Relaxed structures: P-3m1 Ta2C(01-11) on P-4m2 InGaSb2(100) [zincblende (110)]

8 cells of Ta2C(01-11) on 5 of InGaSb2(100), with [2-1-10] along [001]; the film is strained by +2.9% and −1.1% in the plane and −0.2% along its normal. The learned potential PET-MAD placed the film on the substrate, for up to three pairs of terminations. DFT then relaxed up to 6 Å on each side of the interface, with the rest of the substrate held and the rest of the film rigid, and the same atoms of each slab alone.

The interface (40 C, 25 Ga, 25 In, 50 Sb and 80 Ta atoms), relaxed in r2SCAN+rVV10:
220
Lattice="0 6.3882 0 -22.2233 0 0 0 0 44.8" pbc="T T F"
Sb -20.008 4.46 6.501
Sb -15.563 4.46 6.501
Sb -11.119 4.46 6.501
Sb -6.674 4.46 6.501
Sb -2.229 4.46 6.501
In -17.786 5.939 7.251
In -13.341 5.939 7.251
In -8.896 5.939 7.251
In -4.452 5.939 7.251
In -0.007 5.939 7.251
Sb -22.22 1.752 8.943
Sb -17.775 1.752 8.943
Sb -13.331 1.752 8.943
Sb -8.886 1.752 8.943
Sb -4.441 1.752 8.943
Ga -19.996 3.246 8.883
Ga -15.551 3.246 8.883
Ga -11.106 3.246 8.883
Ga -6.662 3.246 8.883
Ga -2.217 3.246 8.883
In -17.779 0 11.16
In -13.334 0 11.16
In -8.889 0 11.16
In -4.445 0 11.16
In 0 0 11.16
Sb -20.001 4.681 11.16
Sb -15.556 4.681 11.16
Sb -11.112 4.681 11.16
Sb -6.667 4.681 11.16
Sb -2.222 4.681 11.16
Sb -17.779 1.708 13.383
Sb -13.334 1.708 13.383
Sb -8.889 1.708 13.383
Sb -4.445 1.708 13.383
Sb 0 1.708 13.383
Ga -20.001 3.194 13.383
Ga -15.556 3.194 13.383
Ga -11.112 3.194 13.383
Ga -6.667 3.194 13.383
Ga -2.222 3.194 13.383
In -17.779 0 15.605
In -13.334 0 15.605
In -8.889 0 15.605
In -4.445 0 15.605
In 0 0 15.605
Sb -20.001 4.681 15.605
Sb -15.556 4.681 15.605
Sb -11.112 4.681 15.605
Sb -6.667 4.681 15.605
Sb -2.222 4.681 15.605
Sb -17.779 1.708 17.827
Sb -13.334 1.708 17.827
Sb -8.889 1.708 17.827
Sb -4.445 1.708 17.827
Sb 0 1.708 17.827
Ga -20.001 3.194 17.827
Ga -15.556 3.194 17.827
Ga -11.112 3.194 17.827
Ga -6.667 3.194 17.827
Ga -2.222 3.194 17.827
In -17.779 0 20.05
In -13.334 0 20.05
In -8.889 0 20.05
In -4.445 0 20.05
In 0 0 20.05
Sb -20.001 4.681 20.05
Sb -15.556 4.681 20.05
Sb -11.112 4.681 20.05
Sb -6.667 4.681 20.05
Sb -2.222 4.681 20.05
Sb -17.641 1.953 22.095
Ga -20.018 3.057 22.131
Ga -2.105 3.052 22.117
Sb -4.417 1.789 22.156
Ga -6.717 3.123 22.232
Sb -22.189 1.539 22.307
Sb -8.968 1.669 22.328
Ga -11.287 3.127 22.306
Ga -15.279 3.277 22.341
Sb -13.332 1.443 22.588
In -17.925 0.18 24.137
In -4.299 6.259 24.09
Sb -19.944 4.646 24.228
Sb -2.195 4.43 24.37
Sb -6.531 4.663 24.388
In -8.942 6.107 24.406
Sb -15.577 5.087 24.523
In -0.02 6.165 24.571
Sb -11.177 4.447 24.805
In -13.356 6.014 26.108
Sb -22.085 1.978 26.227
Sb -19.245 1.264 26.523
Sb -13.918 2.735 26.506
Sb -8.186 1.337 26.609
Sb -3.394 0.707 26.651
Ga -10.872 2.405 26.656
Ga -2.98 3.451 26.689
Ga -5.728 3.56 26.653
Ga -16.621 3.96 26.717
Ga -19.25 4.305 26.706
Ta -12.645 1.19 28.6
Ta -1.487 1.38 28.573
Ta -12.66 4.441 28.614
Ta -18.203 6.047 28.648
Ta -18.177 2.836 28.676
Ta -7.166 2.863 28.744
Ta -1.531 4.545 28.746
Ta -7.179 6.014 28.683
C -16.718 1.213 28.799
C -11.184 2.882 28.773
C -0.074 2.986 28.848
C -16.703 4.495 28.818
C -5.708 4.484 28.767
C -11.186 5.986 28.773
C -0.079 6.082 28.784
C -5.735 1.223 28.882
Ta -4.232 2.8 28.949
Ta -9.767 1.217 29.011
Ta -20.848 1.302 29.008
Ta -15.284 2.816 29.014
Ta -4.247 6.012 29.026
Ta -20.837 4.508 29.067
Ta -9.717 4.458 29.064
Ta -15.254 6.056 29.057
Ta -16.974 1.25 31.015
Ta -5.884 1.245 31.026
Ta -11.437 2.834 30.977
Ta -0.312 2.879 31.025
Ta -16.974 4.442 30.994
Ta -5.875 4.43 31.005
Ta -11.441 6.04 30.995
Ta -0.315 6.101 31.008
C -21.014 1.284 31.15
C -4.357 2.847 31.142
C -9.925 1.244 31.156
C -15.459 2.852 31.16
C -9.934 4.438 31.163
C -21.021 4.478 31.168
C -15.457 6.041 31.158
C -4.366 6.038 31.163
Ta -2.836 1.259 31.324
Ta -13.933 1.264 31.355
Ta -8.399 2.834 31.366
Ta -19.494 2.86 31.357
Ta -13.94 4.44 31.357
Ta -2.851 4.442 31.352
Ta -8.397 6.045 31.361
Ta -19.494 6.07 31.352
Ta -21.282 1.266 33.316
Ta -10.17 1.266 33.316
Ta -15.726 2.863 33.316
Ta -4.614 2.863 33.316
Ta -21.282 4.46 33.316
Ta -10.17 4.46 33.316
Ta -15.726 6.058 33.316
Ta -4.614 6.058 33.316
C -14.21 1.253 33.517
C -3.098 1.253 33.517
C -19.765 2.85 33.517
C -8.654 2.85 33.517
C -14.21 4.447 33.517
C -3.098 4.447 33.517
C -19.765 6.045 33.517
C -8.654 6.045 33.517
Ta -18.249 1.239 33.718
Ta -7.137 1.239 33.718
Ta -12.693 2.836 33.718
Ta -1.581 2.836 33.718
Ta -18.249 4.433 33.718
Ta -7.137 4.433 33.718
Ta -12.693 6.03 33.718
Ta -1.581 6.03 33.718
Ta -14.456 1.25 35.687
Ta -3.344 1.25 35.687
Ta -20.012 2.847 35.687
Ta -8.9 2.847 35.687
Ta -14.456 4.444 35.687
Ta -3.344 4.444 35.687
Ta -20.012 6.041 35.687
Ta -8.9 6.041 35.687
C -18.501 1.249 35.881
C -7.389 1.249 35.881
C -12.945 2.846 35.881
C -1.833 2.846 35.881
C -18.501 4.443 35.881
C -7.389 4.443 35.881
C -12.945 6.04 35.881
C -1.833 6.04 35.881
Ta -11.436 1.245 36.011
Ta -0.325 1.245 36.011
Ta -16.992 2.842 36.011
Ta -5.88 2.842 36.011
Ta -11.436 4.439 36.011
Ta -0.325 4.439 36.011
Ta -16.992 6.036 36.011
Ta -5.88 6.036 36.011
Ta -18.638 1.246 37.982
Ta -7.526 1.246 37.982
Ta -13.082 2.843 37.982
Ta -1.97 2.843 37.982
Ta -18.638 4.44 37.982
Ta -7.526 4.44 37.982
Ta -13.082 6.037 37.982
Ta -1.97 6.037 37.982
Ta -15.73 1.246 38.258
C -11.603 1.246 38.296
Ta -4.619 1.246 38.258
C -0.491 1.246 38.296
Ta -21.286 2.843 38.258
C -17.159 2.844 38.296
Ta -10.174 2.843 38.258
C -6.047 2.844 38.296
Ta -15.73 4.44 38.258
C -11.603 4.441 38.296
Ta -4.619 4.44 38.258
C -0.491 4.441 38.296
Ta -21.286 6.037 38.258
C -17.159 6.038 38.296
Ta -10.174 6.037 38.258
C -6.047 6.038 38.296

The strained slab of P-3m1 Ta2C(01-11) alone (40 C and 80 Ta atoms), relaxed in r2SCAN+rVV10:
120
Lattice="0 6.3882 0 -22.2233 0 0 0 0 23.04" pbc="T T F"
C -16.683 1.254 6.695
C -5.572 1.254 6.695
C -11.128 2.851 6.695
C -0.016 2.851 6.695
C -16.683 4.448 6.695
C -5.572 4.448 6.695
C -11.128 6.045 6.695
C -0.016 6.045 6.695
Ta -12.602 1.255 6.753
Ta -1.49 1.255 6.753
Ta -18.157 2.852 6.753
Ta -7.046 2.852 6.753
Ta -12.602 4.449 6.753
Ta -1.49 4.449 6.753
Ta -18.157 6.046 6.753
Ta -7.046 6.046 6.753
Ta -20.772 1.254 7.045
Ta -9.66 1.254 7.045
Ta -15.216 2.851 7.045
Ta -4.105 2.851 7.045
Ta -20.772 4.448 7.045
Ta -9.66 4.448 7.045
Ta -15.216 6.045 7.045
Ta -4.105 6.045 7.045
Ta -16.918 1.254 8.992
Ta -5.806 1.254 8.992
Ta -11.362 2.851 8.992
Ta -0.25 2.851 8.992
Ta -16.918 4.448 8.992
Ta -5.806 4.448 8.992
Ta -11.362 6.045 8.992
Ta -0.25 6.045 8.992
C -20.957 1.253 9.168
C -9.845 1.253 9.168
C -15.401 2.85 9.168
C -4.29 2.85 9.168
C -20.957 4.447 9.168
C -9.845 4.447 9.168
C -15.401 6.044 9.168
C -4.29 6.044 9.168
Ta -13.881 1.251 9.371
Ta -2.77 1.251 9.371
Ta -19.437 2.848 9.371
Ta -8.326 2.848 9.371
Ta -13.881 4.445 9.371
Ta -2.77 4.445 9.371
Ta -19.437 6.042 9.371
Ta -8.326 6.042 9.371
Ta -21.231 1.261 11.319
Ta -10.119 1.261 11.319
Ta -15.675 2.858 11.319
Ta -4.563 2.858 11.319
Ta -21.231 4.455 11.319
Ta -10.119 4.455 11.319
Ta -15.675 6.053 11.319
Ta -4.563 6.053 11.319
C -14.158 1.248 11.521
C -3.047 1.248 11.521
C -19.714 2.845 11.521
C -8.602 2.845 11.521
C -14.158 4.442 11.521
C -3.047 4.442 11.521
C -19.714 6.04 11.521
C -8.602 6.04 11.521
Ta -18.198 1.234 11.722
Ta -7.086 1.234 11.722
Ta -12.642 2.831 11.722
Ta -1.53 2.831 11.722
Ta -18.198 4.428 11.722
Ta -7.086 4.428 11.722
Ta -12.642 6.026 11.722
Ta -1.53 6.026 11.722
Ta -14.404 1.245 13.691
Ta -3.293 1.245 13.691
Ta -19.96 2.842 13.691
Ta -8.849 2.842 13.691
Ta -14.404 4.439 13.691
Ta -3.293 4.439 13.691
Ta -19.96 6.036 13.691
Ta -8.849 6.036 13.691
C -18.45 1.244 13.885
C -7.338 1.244 13.885
C -12.894 2.841 13.885
C -1.782 2.841 13.885
C -18.45 4.438 13.885
C -7.338 4.438 13.885
C -12.894 6.035 13.885
C -1.782 6.035 13.885
Ta -11.385 1.24 14.015
Ta -0.273 1.24 14.015
Ta -16.941 2.837 14.015
Ta -5.829 2.837 14.015
Ta -11.385 4.434 14.015
Ta -0.273 4.434 14.015
Ta -16.941 6.032 14.015
Ta -5.829 6.032 14.015
Ta -18.586 1.241 15.986
Ta -7.475 1.241 15.986
Ta -13.03 2.838 15.986
Ta -1.919 2.838 15.986
Ta -18.586 4.435 15.986
Ta -7.475 4.435 15.986
Ta -13.03 6.032 15.986
Ta -1.919 6.032 15.986
Ta -15.679 1.241 16.261
C -11.552 1.242 16.3
Ta -4.567 1.241 16.261
C -0.44 1.242 16.3
Ta -21.235 2.838 16.261
C -17.107 2.838 16.3
Ta -10.123 2.838 16.261
C -5.996 2.838 16.3
Ta -15.679 4.435 16.261
C -11.552 4.436 16.3
Ta -4.567 4.435 16.261
C -0.44 4.436 16.3
Ta -21.235 6.032 16.261
C -17.107 6.033 16.3
Ta -10.123 6.032 16.261
C -5.996 6.033 16.3

The interface (40 C, 25 Ga, 25 In, 50 Sb and 80 Ta atoms), relaxed in r2SCAN+rVV10:
220
Lattice="0 6.3882 0 -22.2233 0 0 0 0 46.08" pbc="T T F"
Sb -17.781 1.559 6.95
Sb -13.336 1.559 6.95
Sb -8.892 1.559 6.95
Sb -4.447 1.559 6.95
Sb -0.003 1.559 6.95
Ga -20.004 2.757 7.81
Ga -15.559 2.757 7.81
Ga -11.115 2.757 7.81
Ga -6.67 2.757 7.81
Ga -2.225 2.757 7.81
In -22.221 0.079 9.382
In -17.776 0.079 9.382
In -13.331 0.079 9.382
In -8.887 0.079 9.382
In -4.442 0.079 9.382
Sb -20.002 4.736 9.543
Sb -15.557 4.736 9.543
Sb -11.112 4.736 9.543
Sb -6.668 4.736 9.543
Sb -2.223 4.736 9.543
Sb -17.779 1.708 11.71
Sb -13.334 1.708 11.71
Sb -8.889 1.708 11.71
Sb -4.445 1.708 11.71
Sb 0 1.708 11.71
Ga -20.001 3.194 11.71
Ga -15.556 3.194 11.71
Ga -11.112 3.194 11.71
Ga -6.667 3.194 11.71
Ga -2.222 3.194 11.71
In -17.779 0 13.933
In -13.334 0 13.933
In -8.889 0 13.933
In -4.445 0 13.933
In 0 0 13.933
Sb -20.001 4.681 13.933
Sb -15.556 4.681 13.933
Sb -11.112 4.681 13.933
Sb -6.667 4.681 13.933
Sb -2.222 4.681 13.933
Sb -17.779 1.708 16.155
Sb -13.334 1.708 16.155
Sb -8.889 1.708 16.155
Sb -4.445 1.708 16.155
Sb 0 1.708 16.155
Ga -20.001 3.194 16.155
Ga -15.556 3.194 16.155
Ga -11.112 3.194 16.155
Ga -6.667 3.194 16.155
Ga -2.222 3.194 16.155
In -17.779 0 18.377
In -13.334 0 18.377
In -8.889 0 18.377
In -4.445 0 18.377
In 0 0 18.377
Sb -20.001 4.681 18.377
Sb -15.556 4.681 18.377
Sb -11.112 4.681 18.377
Sb -6.667 4.681 18.377
Sb -2.222 4.681 18.377
Sb -17.779 1.708 20.6
Sb -13.334 1.708 20.6
Sb -8.889 1.708 20.6
Sb -4.445 1.708 20.6
Sb 0 1.708 20.6
Ga -20.001 3.194 20.6
Ga -15.556 3.194 20.6
Ga -11.112 3.194 20.6
Ga -6.667 3.194 20.6
Ga -2.222 3.194 20.6
Sb -6.644 4.744 22.72
In -13.322 6.266 22.724
In -8.957 6.255 22.7
In -4.423 0.019 22.82
Sb -11.138 4.543 22.829
Sb -15.588 4.665 22.812
Sb -20.107 4.754 22.843
Sb -2.15 4.815 22.773
In -17.813 6.365 22.83
In 0.001 0.267 23.059
Ga -6.881 3.238 24.847
Sb -8.929 1.585 24.885
Sb -4.583 1.834 24.948
Ga -2.323 3.307 24.932
Sb -13.235 1.566 24.956
Sb -17.663 1.692 25.041
Ga -19.932 3.178 25.006
Ga -15.369 3.162 25.007
Ga -11.077 3.119 25.114
Sb -0.121 1.829 25.498
Sb -10.755 4.982 26.935
In -21.787 5.672 27.187
In -19.135 0.869 27.283
In -7.832 0.931 27.316
Sb -18.844 4.25 27.35
Sb -7.706 4.309 27.276
In -14.134 0.748 27.437
In -3.782 0.951 27.446
Sb -14.373 4.183 27.392
Sb -3.014 4.261 27.438
Ta -12.202 4.323 29.34
Ta -17.831 2.656 29.461
Ta -6.701 2.713 29.452
Ta -1.095 4.343 29.491
Ta -17.806 5.848 29.528
Ta -6.684 5.907 29.497
C -16.39 1.074 29.579
C -5.251 1.125 29.586
Ta -1.161 1.162 29.56
C -21.921 2.712 29.59
C -10.795 2.689 29.611
C -21.91 5.962 29.602
Ta -12.234 1.124 29.654
C -16.398 4.263 29.669
C -5.269 4.309 29.654
C -10.79 5.947 29.666
Ta -14.891 2.662 29.805
Ta -3.766 2.739 29.816
Ta -9.327 4.305 29.837
Ta -14.898 5.855 29.836
Ta -20.439 1.135 29.884
Ta -9.336 1.117 29.93
Ta -20.445 4.297 29.884
Ta -3.745 5.863 29.855
Ta -16.573 1.094 31.821
Ta -5.45 1.114 31.817
Ta -22.13 2.72 31.848
Ta -11.02 2.732 31.845
Ta -16.575 4.275 31.841
Ta -5.466 4.303 31.836
Ta -22.124 5.905 31.84
Ta -11.022 5.883 31.859
C -20.621 1.111 32.003
C -9.508 1.11 32.017
C -15.063 2.69 31.974
C -3.949 2.706 31.983
C -20.613 4.309 32.001
C -9.491 4.307 31.983
C -15.068 5.881 31.992
C -3.953 5.903 31.997
Ta -13.558 1.097 32.203
Ta -2.436 1.113 32.185
Ta -19.09 2.708 32.193
Ta -7.974 2.713 32.192
Ta -13.534 4.29 32.163
Ta -2.431 4.297 32.187
Ta -19.093 5.894 32.2
Ta -7.975 5.888 32.197
Ta -20.875 1.115 34.152
Ta -9.764 1.115 34.152
Ta -15.32 2.712 34.152
Ta -4.208 2.712 34.152
Ta -20.875 4.309 34.152
Ta -9.764 4.309 34.152
Ta -15.32 5.906 34.152
Ta -4.208 5.906 34.152
C -13.803 1.102 34.353
C -2.692 1.102 34.353
C -19.359 2.699 34.353
C -8.247 2.699 34.353
C -13.803 4.296 34.353
C -2.692 4.296 34.353
C -19.359 5.893 34.353
C -8.247 5.893 34.353
Ta -17.842 1.088 34.554
Ta -6.731 1.088 34.554
Ta -12.287 2.685 34.554
Ta -1.175 2.685 34.554
Ta -17.842 4.282 34.554
Ta -6.731 4.282 34.554
Ta -12.287 5.879 34.554
Ta -1.175 5.879 34.554
Ta -14.049 1.098 36.523
Ta -2.938 1.098 36.523
Ta -19.605 2.695 36.523
Ta -8.493 2.695 36.523
Ta -14.049 4.292 36.523
Ta -2.938 4.292 36.523
Ta -19.605 5.889 36.523
Ta -8.493 5.889 36.523
C -18.095 1.097 36.717
C -6.983 1.097 36.717
C -12.539 2.694 36.717
C -1.427 2.694 36.717
C -18.095 4.291 36.717
C -6.983 4.291 36.717
C -12.539 5.888 36.717
C -1.427 5.888 36.717
Ta -22.141 1.094 36.847
Ta -11.03 1.094 36.847
Ta -16.586 2.691 36.847
Ta -5.474 2.691 36.847
Ta -22.141 4.288 36.847
Ta -11.03 4.288 36.847
Ta -16.586 5.885 36.847
Ta -5.474 5.885 36.847
Ta -18.231 1.094 38.818
Ta -7.119 1.094 38.818
Ta -12.675 2.691 38.818
Ta -1.564 2.691 38.818
Ta -18.231 4.288 38.818
Ta -7.119 4.288 38.818
Ta -12.675 5.885 38.818
Ta -1.564 5.885 38.818
Ta -15.324 1.094 39.093
C -11.196 1.095 39.132
Ta -4.212 1.094 39.093
C -0.085 1.095 39.132
Ta -20.88 2.691 39.093
C -16.752 2.692 39.132
Ta -9.768 2.691 39.093
C -5.641 2.692 39.132
Ta -15.324 4.288 39.093
C -11.196 4.289 39.132
Ta -4.212 4.288 39.093
C -0.085 4.289 39.132
Ta -20.88 5.885 39.093
C -16.752 5.886 39.132
Ta -9.768 5.885 39.093
C -5.641 5.886 39.132
